Relaxed structures: I41md NbP(001) on P42/mnm MgSb2O6(100)

4 cells of NbP(001) on 1 of MgSb2O6(100), with [1-10] along [010]; the film is strained by −1.4% and −1.9% in the plane and +1.6% along its normal. The learned potential PET-MAD placed the film on the substrate, for up to three pairs of terminations. DFT then relaxed up to 6 Å on each side of the interface, with the rest of the substrate held and the rest of the film rigid, and the same atoms of each slab alone.

The interface (8 Mg, 20 Nb, 48 O, 20 P and 16 Sb atoms), relaxed in r2SCAN+rVV10:
112
Lattice="4.6503 0 0 0 9.2538 0 0 0 46.08" pbc="T T F"
O 2.917 2.961 6.75
O 2.921 6.292 6.751
O 3.145 0 6.88
Mg 2.368 4.627 7.724
Sb 2.409 1.557 7.858
Sb 2.41 7.695 7.858
O 1.311 0 8.584
O 1.269 3.017 8.696
O 1.268 6.237 8.695
O 3.679 1.556 9.335
O 3.696 4.627 9.301
O 3.677 7.698 9.336
Mg 0.024 0 10.213
Sb 4.636 3.082 10.186
Sb 4.635 6.173 10.185
O 0.942 1.589 11.096
O 0.886 4.628 11.063
O 0.942 7.665 11.096
O 3.256 3.043 11.614
O 3.256 6.211 11.615
O 3.221 0.001 11.651
Sb 2.325 1.55 12.529
Mg 2.325 4.627 12.529
Sb 2.325 7.703 12.529
O 1.437 0 13.418
O 1.404 3.041 13.45
O 1.404 6.212 13.45
O 3.729 1.585 13.933
O 3.729 7.668 13.933
O 3.762 4.627 13.966
Mg 0 0 14.854
Sb 0 3.076 14.854
Sb 0 6.177 14.854
O 0.888 4.627 15.743
O 0.921 1.585 15.775
O 0.921 7.668 15.775
O 3.213 0 16.291
O 3.246 3.041 16.259
O 3.246 6.212 16.259
Sb 2.325 1.55 17.179
Mg 2.325 4.627 17.179
Sb 2.325 7.703 17.179
O 1.437 0 18.068
O 1.404 3.041 18.1
O 1.404 6.212 18.1
O 3.729 1.585 18.584
O 3.762 4.627 18.616
O 3.729 7.668 18.584
Mg 0 0 19.505
Sb 0 3.076 19.505
Sb 0 6.177 19.505
O 0.911 1.595 20.442
O 0.883 4.627 20.408
O 0.91 7.658 20.445
O 3.239 3.047 20.912
O 3.236 6.209 20.911
O 3.198 9.251 20.894
Sb 2.347 1.54 21.809
Sb 2.345 7.711 21.816
Mg 2.304 4.631 21.88
O 1.466 0.002 22.698
O 1.451 2.97 22.839
O 1.444 6.287 22.847
O 3.928 4.64 23.124
O 3.741 1.519 23.221
O 3.74 7.74 23.227
Mg 0.085 0.004 24.079
Sb 4.608 3.081 24.145
Sb 4.619 6.208 24.181
O 1.555 4.627 24.963
O 0.972 1.244 25.414
O 0.942 7.956 25.359
Nb 2.15 4.634 26.752
Nb 1.904 9.227 26.751
Nb 4.44 2.296 26.871
Nb 4.474 6.999 26.917
P 2.13 2.354 27.835
P 4.51 4.625 27.784
P 2.137 6.914 27.841
P 4.258 0.036 27.859
Nb 0.94 1.151 29.733
Nb 3.305 3.455 29.743
Nb 0.953 5.774 29.738
Nb 3.259 8.087 29.755
P 3.266 1.154 30.732
P 0.973 3.465 30.73
P 3.279 5.761 30.726
P 0.939 8.094 30.728
Nb 2.112 2.301 32.653
Nb 4.438 4.615 32.653
Nb 2.112 6.928 32.653
Nb 4.438 9.241 32.653
P 4.439 2.301 33.626
P 2.114 4.614 33.626
P 4.439 6.928 33.626
P 2.114 9.241 33.626
Nb 3.279 1.143 35.527
Nb 0.954 3.457 35.527
Nb 3.279 5.77 35.527
Nb 0.954 8.083 35.527
P 0.953 1.143 36.52
P 3.279 3.456 36.52
P 0.953 5.769 36.52
P 3.279 8.083 36.52
Nb 4.442 2.297 38.463
Nb 2.117 4.61 38.463
Nb 4.442 6.924 38.463
Nb 2.117 9.237 38.463
P 2.115 2.297 39.39
P 4.44 4.61 39.39
P 2.115 6.924 39.39
P 4.44 9.237 39.39

The strained slab of I41md NbP(001) alone (20 Nb and 20 P atoms), relaxed in r2SCAN+rVV10:
40
Lattice="4.6503 0 0 0 9.2538 0 0 0 25.6" pbc="T T F"
Nb 2.168 0.001 6.568
Nb 4.494 2.314 6.568
Nb 2.168 4.628 6.568
Nb 4.494 6.941 6.568
P 4.493 0.001 7.43
P 2.169 2.314 7.43
P 4.493 4.628 7.43
P 2.169 6.941 7.43
Nb 1.006 1.157 9.341
Nb 3.331 3.471 9.341
Nb 1.006 5.784 9.341
Nb 3.331 8.098 9.341
P 3.331 1.157 10.326
P 1.006 3.471 10.326
P 3.331 5.784 10.326
P 1.006 8.098 10.326
Nb 4.494 0.001 12.233
Nb 2.169 2.314 12.233
Nb 4.494 4.628 12.233
Nb 2.169 6.941 12.233
P 2.17 0 13.206
P 4.495 2.314 13.206
P 2.17 4.627 13.206
P 4.495 6.941 13.206
Nb 3.335 1.156 15.107
Nb 1.01 3.47 15.107
Nb 3.335 5.783 15.107
Nb 1.01 8.096 15.107
P 1.01 1.155 16.1
P 3.335 3.469 16.1
P 1.01 5.782 16.1
P 3.335 8.096 16.1
Nb 4.498 2.31 18.043
Nb 2.173 4.623 18.043
Nb 4.498 6.937 18.043
Nb 2.173 9.25 18.043
P 2.171 2.31 18.97
P 4.497 4.623 18.97
P 2.171 6.937 18.97
P 4.497 9.25 18.97
